Relaxed crystal structures

LiInSe2 (P-4m2), relaxed in r2SCAN+rVV10:
{"group": "P-4m2", "cell": {"a": 4.135, "c": 6.004}, "sites": [["In", "1a", 0, 0, 0], ["Li", "1c", 0.5, 0.5, 0.5], ["Se", "2g", 0, 0.5, 0.2616]]}

Li3InSe2Cl2 (P-4m2), relaxed in r2SCAN+rVV10:
{"group": "P-4m2", "cell": {"a": 4.08, "c": 11.012}, "sites": [["In", "1a", 0, 0, 0], ["Se", "2g", 0, 0.5, 0.1443], ["Li", "2f", 0.5, 0.5, 0.2783], ["Cl", "2g", 0, 0.5, 0.6106], ["Li", "1d", 0, 0, 0.5]]}

K2In(HF2)Se2 (C2221), relaxed in r2SCAN+rVV10:
{"group": "C222_1", "cell": {"a": 20.77, "b": 5.655, "c": 5.655}, "sites": [["In", "4b", 0, 0.2498, 0.25], ["Se", "4a", 0.0795, 0, 0], ["Se", "4a", 0.4206, 0, 0], ["K", "4a", 0.8303, 0, 0], ["K", "4a", 0.6697, 0, 0], ["H", "4a", 0.2491, 0, 0], ["F", "8c", 0.2491, 0.1428, 0.1429]]}

K2In(HF2)S2 (C2221), relaxed in r2SCAN+rVV10:
{"group": "C222_1", "cell": {"a": 20.318, "b": 5.484, "c": 5.484}, "sites": [["In", "4b", 0, 0.2499, 0.25], ["S", "4a", 0.0761, 0, 0], ["S", "4a", 0.4239, 0, 0], ["K", "4a", 0.8337, 0, 0], ["K", "4a", 0.6663, 0, 0], ["H", "4a", 0.2493, 0, 0], ["F", "8c", 0.2493, 0.1469, 0.1469]]}

LiZn3InS5 (P1), relaxed in r2SCAN+rVV10:
{"group": "P1", "cell": {"a": 6.716, "b": 6.687, "c": 5.473, "alpha": 65.81, "beta": 65.89, "gamma": 80.57}, "sites": [["In", "1a", 0, 0, 0], ["Li", "1a", 0.2041, 0.4041, 0.2029], ["Zn", "1a", 0.3996, 0.7931, 0.3994], ["Zn", "1a", 0.5955, 0.2097, 0.6037], ["Zn", "1a", 0.7892, 0.5964, 0.82], ["S", "1a", 0.3113, 0.0992, 0.0562], ["S", "1a", 0.5021, 0.5, 0.2593], ["S", "1a", 0.6843, 0.898, 0.475], ["S", "1a", 0.8901, 0.3145, 0.6459], ["S", "1a", 0.1, 0.6917, 0.8387]]}

Li3Zn4In2AlS10 (P1), relaxed in r2SCAN+rVV10:
{"group": "P1", "cell": {"a": 6.687, "b": 7.798, "c": 8.585, "alpha": 77.21, "beta": 97.31, "gamma": 73.46}, "sites": [["In", "1a", 0, 0, 0], ["In", "1a", 0.2056, 0.11, 0.4352], ["Li", "1a", 0.4006, 0.2153, 0.8224], ["Al", "1a", 0.5806, 0.3218, 0.2199], ["Zn", "1a", 0.7927, 0.4079, 0.626], ["Zn", "1a", -0.0044, 0.522, 0.0117], ["Zn", "1a", 0.207, 0.6064, 0.4139], ["Zn", "1a", 0.4132, 0.7051, 0.8264], ["Li", "1a", 0.5923, 0.8085, 0.216], ["Li", "1a", 0.8024, 0.9032, 0.6144], ["S", "1a", 0.9267, 0.2467, 0.1667], ["S", "1a", 0.1384, 0.3544, 0.574], ["S", "1a", 0.3495, 0.4389, 0.9786], ["S", "1a", 0.5533, 0.5267, 0.3694], ["S", "1a", 0.7519, 0.6291, 0.7705], ["S", "1a", 0.9484, 0.7253, 0.1752], ["S", "1a", 0.1646, 0.8159, 0.5739], ["S", "1a", 0.3625, 0.9339, 0.9609], ["S", "1a", 0.5534, 0.0499, 0.3536], ["S", "1a", 0.7362, 0.1396, 0.751]]}

LiZn3InS5 (C2), relaxed in r2SCAN+rVV10:
{"group": "C2", "cell": {"a": 12.202, "b": 5.476, "c": 12.258, "beta": 90.22}, "sites": [["Zn", "4c", 0.8469, 0.2576, 0.0525], ["In", "4c", 0.0507, 0.7419, 0.1605], ["Li", "4c", 0.2513, 0.2516, 0.2561], ["Zn", "4c", 0.447, 0.7431, 0.3602], ["Zn", "4c", 0.6533, 0.25, 0.4572], ["S", "2a", 0, 0.0137, 0], ["S", "4c", 0.2057, 0.4912, 0.0963], ["S", "4c", 0.3955, 0.9781, 0.2049], ["S", "4c", 0.5997, 0.5082, 0.3111], ["S", "4c", 0.7982, 0.0081, 0.402], ["S", "2b", 0, 0.5071, 0.5]]}

Li3AgZn2In2Al2S10 (P1), relaxed in r2SCAN+rVV10:
{"group": "P1", "cell": {"a": 6.745, "b": 7.895, "c": 8.555, "alpha": 77.13, "beta": 96.73, "gamma": 73.18}, "sites": [["In", "1a", 0, 0, 0], ["In", "1a", 0.1954, 0.1155, 0.4333], ["Ag", "1a", 0.3916, 0.22, 0.8202], ["Al", "1a", 0.5813, 0.3257, 0.2201], ["Al", "1a", 0.7923, 0.4124, 0.6139], ["Zn", "1a", 0.9893, 0.5275, 0.0088], ["Li", "1a", 0.1949, 0.6254, 0.4011], ["Zn", "1a", 0.4012, 0.7132, 0.817], ["Li", "1a", 0.5933, 0.8109, 0.2227], ["Li", "1a", 0.8019, 0.9053, 0.6054], ["S", "1a", 0.9224, 0.2506, 0.1593], ["S", "1a", 0.1181, 0.3701, 0.5589], ["S", "1a", 0.3452, 0.4529, 0.9824], ["S", "1a", 0.5574, 0.5255, 0.3732], ["S", "1a", 0.7472, 0.624, 0.7606], ["S", "1a", 0.9311, 0.7357, 0.1602], ["S", "1a", 0.1604, 0.8264, 0.5713], ["S", "1a", 0.3649, 0.9222, 0.9699], ["S", "1a", 0.5437, 0.0602, 0.3518], ["S", "1a", 0.7492, 0.1488, 0.74]]}

LiZn3InS5 (P1), relaxed in r2SCAN+rVV10:
{"group": "P1", "cell": {"a": 8.645, "b": 8.654, "c": 10.243, "alpha": 64.94, "beta": 65.03, "gamma": 89.94}, "sites": [["In", "1a", 0.994, 0.999, 0.992], ["In", "1a", 0.1323, 0.7137, 0.3468], ["In", "1a", 0.4188, 0.2085, 0.9936], ["Li", "1a", 0.5382, 0.9303, 0.3412], ["Li", "1a", 0.1961, 0.5947, 0.004], ["Li", "1a", 0.8696, 0.2618, 0.6653], ["Zn", "1a", 0.9191, 0.1418, 0.353], ["Zn", "1a", 0.2711, 0.4625, 0.6686], ["Zn", "1a", 0.6714, 0.6754, 0.6657], ["Zn", "1a", 0.8067, 0.406, 0.0075], ["Zn", "1a", 0.0641, 0.8686, 0.6655], ["Zn", "1a", 0.3341, 0.3235, 0.3416], ["Zn", "1a", 0.4704, 0.0646, 0.664], ["Zn", "1a", 0.6009, 0.7887, 0.0018], ["Zn", "1a", 0.7293, 0.5257, 0.3347], ["S", "1a", 0.1098, 0.0201, 0.1762], ["S", "1a", 0.2528, 0.745, 0.5132], ["S", "1a", 0.3896, 0.4951, 0.8239], ["S", "1a", 0.5292, 0.2196, 0.1734], ["S", "1a", 0.6536, 0.95, 0.5061], ["S", "1a", 0.787, 0.6807, 0.8345], ["S", "1a", 0.9143, 0.4137, 0.1755], ["S", "1a", 0.0582, 0.1468, 0.4992], ["S", "1a", 0.1921, 0.8804, 0.8239], ["S", "1a", 0.3253, 0.6034, 0.1667], ["S", "1a", 0.4485, 0.3456, 0.5054], ["S", "1a", 0.5865, 0.0673, 0.8334], ["S", "1a", 0.7045, 0.804, 0.1734], ["S", "1a", 0.8323, 0.5438, 0.5078], ["S", "1a", 0.9835, 0.2991, 0.8311]]}

LiZn3InS5 (I-4), relaxed in r2SCAN+rVV10:
{"group": "I-4", "cell": {"a": 12.228, "c": 10.951}, "sites": [["In", "8g", 0.0525, 0.1629, 0.8617], ["Li", "8g", 0.2503, 0.2516, 0.1236], ["Zn", "8g", 0.0518, 0.1513, 0.3823], ["Zn", "8g", 0.0542, 0.6447, 0.1244], ["Zn", "8g", 0.543, 0.1465, 0.1197], ["S", "2a", 0, 0, 0], ["S", "2b", 0, 0, 0.5], ["S", "2c", 0, 0.5, 0.25], ["S", "2d", 0, 0.5, 0.75], ["S", "8g", 0.0978, 0.3089, 0.0042], ["S", "8g", 0.2049, 0.1067, 0.263], ["S", "8g", 0.2932, 0.4081, 0.246], ["S", "8g", 0.399, 0.1998, 0.9989]]}

Li3Mg2Zn7In3Se2S13 (P1), relaxed in r2SCAN+rVV10:
{"group": "P1", "cell": {"a": 8.795, "b": 8.757, "c": 10.372, "alpha": 65.21, "beta": 65.03, "gamma": 90.25}, "sites": [["In", "1a", 0.994, 0.999, 0.992], ["In", "1a", 0.1213, 0.722, 0.3486], ["In", "1a", 0.4107, 0.2153, 0.9928], ["Li", "1a", 0.5377, 0.938, 0.3382], ["Li", "1a", 0.186, 0.5977, 0.0071], ["Li", "1a", 0.8606, 0.2648, 0.6663], ["Zn", "1a", 0.9109, 0.1411, 0.3554], ["Mg", "1a", 0.2548, 0.4727, 0.6753], ["Zn", "1a", 0.6656, 0.6761, 0.6598], ["Zn", "1a", 0.795, 0.3937, 0.0178], ["Zn", "1a", 0.0694, 0.883, 0.6568], ["Zn", "1a", 0.3198, 0.3272, 0.3364], ["Zn", "1a", 0.4664, 0.0589, 0.6673], ["Mg", "1a", 0.5889, 0.7942, 0.0104], ["Zn", "1a", 0.7367, 0.5293, 0.3287], ["S", "1a", 0.1052, 0.0254, 0.1746], ["S", "1a", 0.2503, 0.7627, 0.5026], ["S", "1a", 0.3858, 0.5019, 0.8301], ["S", "1a", 0.5155, 0.2213, 0.1749], ["S", "1a", 0.6486, 0.9498, 0.5074], ["Se", "1a", 0.7896, 0.6793, 0.8306], ["S", "1a", 0.9098, 0.4092, 0.1757], ["S", "1a", 0.0481, 0.1519, 0.4986], ["S", "1a", 0.1881, 0.8828, 0.823], ["S", "1a", 0.3049, 0.6057, 0.1745], ["Se", "1a", 0.4462, 0.3465, 0.5004], ["S", "1a", 0.5762, 0.0783, 0.8324], ["S", "1a", 0.7095, 0.8066, 0.1792], ["S", "1a", 0.8289, 0.5462, 0.506], ["S", "1a", 0.966, 0.2894, 0.8411]]}

Li3Mg2Zn7In3Se2S13 (P1), relaxed in r2SCAN:
{"group": "P1", "cell": {"a": 8.832, "b": 8.794, "c": 10.42, "alpha": 65.21, "beta": 65.05, "gamma": 90.26}, "sites": [["In", "1a", 0.994, 0.999, 0.992], ["In", "1a", 0.1215, 0.7224, 0.3481], ["In", "1a", 0.4104, 0.2151, 0.9926], ["Li", "1a", 0.5372, 0.9379, 0.3386], ["Li", "1a", 0.1861, 0.5974, 0.0068], ["Li", "1a", 0.8606, 0.265, 0.666], ["Zn", "1a", 0.9102, 0.1413, 0.3557], ["Mg", "1a", 0.255, 0.4723, 0.675], ["Zn", "1a", 0.6657, 0.6762, 0.6597], ["Zn", "1a", 0.7949, 0.3938, 0.0175], ["Zn", "1a", 0.069, 0.8828, 0.6565], ["Zn", "1a", 0.3199, 0.3272, 0.3362], ["Zn", "1a", 0.466, 0.0591, 0.6674], ["Mg", "1a", 0.5889, 0.7942, 0.0101], ["Zn", "1a", 0.7364, 0.5296, 0.3284], ["S", "1a", 0.1056, 0.0251, 0.1741], ["S", "1a", 0.2488, 0.7615, 0.5033], ["S", "1a", 0.3864, 0.5011, 0.8293], ["S", "1a", 0.5152, 0.2222, 0.1737], ["S", "1a", 0.6485, 0.9498, 0.5082], ["Se", "1a", 0.7893, 0.6793, 0.8306], ["S", "1a", 0.9086, 0.4087, 0.1763], ["S", "1a", 0.0487, 0.1516, 0.4978], ["S", "1a", 0.1875, 0.8839, 0.8224], ["S", "1a", 0.3051, 0.606, 0.1751], ["Se", "1a", 0.4463, 0.3465, 0.5], ["S", "1a", 0.5752, 0.0779, 0.8331], ["S", "1a", 0.7102, 0.8068, 0.1781], ["S", "1a", 0.8294, 0.5477, 0.5047], ["S", "1a", 0.9665, 0.2891, 0.8418]]}

LiZn3InS5 (P1), relaxed in r2SCAN:
{"group": "P1", "cell": {"a": 6.727, "b": 10.285, "c": 10.291, "alpha": 73.36, "beta": 70.8, "gamma": 70.87}, "sites": [["In", "1a", 0.994, 0.987, 0.005], ["In", "1a", 0.7782, 0.4167, 0.0054], ["In", "1a", 0.2018, 0.2735, 0.6483], ["Li", "1a", 0.5918, 0.1343, 0.331], ["Li", "1a", 0.5933, 0.8053, 0.0022], ["Li", "1a", 0.5953, 0.4758, 0.6606], ["Zn", "1a", 0.4044, 0.2026, 0.0104], ["Zn", "1a", 0.3893, 0.5505, 0.3278], ["Zn", "1a", 0.8038, 0.0673, 0.6611], ["Zn", "1a", 0.1906, 0.6009, 0.0029], ["Zn", "1a", -0.0094, 0.6781, 0.6572], ["Zn", "1a", 0.7895, 0.7315, 0.3383], ["Zn", "1a", 0.002, 0.3372, 0.3251], ["Zn", "1a", 0.4007, 0.8632, 0.6605], ["Zn", "1a", 0.2045, 0.9347, 0.3314], ["S", "1a", 0.1039, 0.2199, 0.9176], ["S", "1a", 0.4976, 0.7561, 0.2518], ["S", "1a", 0.886, 0.285, 0.5731], ["S", "1a", 0.3079, 0.8076, 0.9083], ["S", "1a", 0.6853, 0.3586, 0.2613], ["S", "1a", 0.0993, 0.8882, 0.5805], ["S", "1a", 0.481, 0.4202, 0.915], ["S", "1a", 0.8985, 0.9442, 0.2601], ["S", "1a", 0.2919, 0.4996, 0.5745], ["S", "1a", 0.6851, 0.0282, 0.9083], ["S", "1a", 0.0947, 0.5538, 0.2483], ["S", "1a", 0.5084, 0.075, 0.5841], ["S", "1a", 0.9061, 0.6298, 0.9059], ["S", "1a", 0.2867, 0.1526, 0.2487], ["S", "1a", 0.699, 0.6894, 0.5814]]}

Li4Mg3Zn9In4S20 (P1), relaxed in r2SCAN+rVV10:
{"group": "P1", "cell": {"a": 10.342, "b": 10.345, "c": 10.294, "alpha": 106.96, "beta": 106.31, "gamma": 115.47}, "sites": [["In", "1a", 0.025, 0.914, 0.216], ["In", "1a", 0.703, 0.807, 0.786], ["In", "1a", 0.0857, 0.3003, 0.1131], ["In", "1a", 0.187, 0.9726, 0.8889], ["Li", "1a", 0.3736, 0.3706, 0.5031], ["Li", "1a", 0.8747, 0.8748, 0.4993], ["Li", "1a", 0.6267, 0.1291, 0.0023], ["Li", "1a", 0.1303, 0.6271, 1.0054], ["Mg", "1a", 0.5352, 0.4342, 0.204], ["Mg", "1a", 0.7708, 0.1791, 0.6993], ["Mg", "1a", 0.2667, 0.6625, 0.6902], ["Zn", "1a", 0.2321, 0.329, 0.7968], ["Zn", "1a", 0.5698, 0.7721, 0.1003], ["Zn", "1a", 0.6689, 0.4677, 0.8988], ["Zn", "1a", 0.4775, 0.0664, 0.2994], ["Zn", "1a", 0.8231, 0.5215, 0.5908], ["Zn", "1a", 0.9273, 0.228, 0.4051], ["Zn", "1a", 0.9764, 0.5791, 0.3099], ["Zn", "1a", 0.3352, 0.0293, 0.6033], ["Zn", "1a", 0.4235, 0.7333, 0.3964], ["S", "1a", 0.0007, 0.0004, 0.0019], ["S", "1a", 0.5003, 0.5039, -0.0054], ["S", "1a", 0.7482, 0.2512, 0.4925], ["S", "1a", 0.2512, 0.755, 0.4957], ["S", "1a", 0.3121, 0.0999, 0.4049], ["S", "1a", 0.6937, 0.8976, 0.592], ["S", "1a", 0.899, 0.3068, 0.2113], ["S", "1a", 0.0891, 0.6866, 0.7948], ["S", "1a", 0.3648, 0.4678, 0.3161], ["S", "1a", 0.1561, 0.0575, 0.6911], ["S", "1a", 0.5429, 0.8492, 0.9064], ["S", "1a", 0.9398, 0.6305, 0.0974], ["S", "1a", 0.6538, 0.5369, 0.699], ["S", "1a", 0.8392, 0.9524, 0.299], ["S", "1a", 0.4556, 0.1519, 0.1113], ["S", "1a", 0.0568, 0.3503, 0.8931], ["S", "1a", 0.1925, 0.3864, 0.5948], ["S", "1a", 0.8103, 0.6062, 0.4078], ["S", "1a", 0.5958, 0.2023, 0.803], ["S", "1a", 0.405, 0.8016, 0.2014]]}
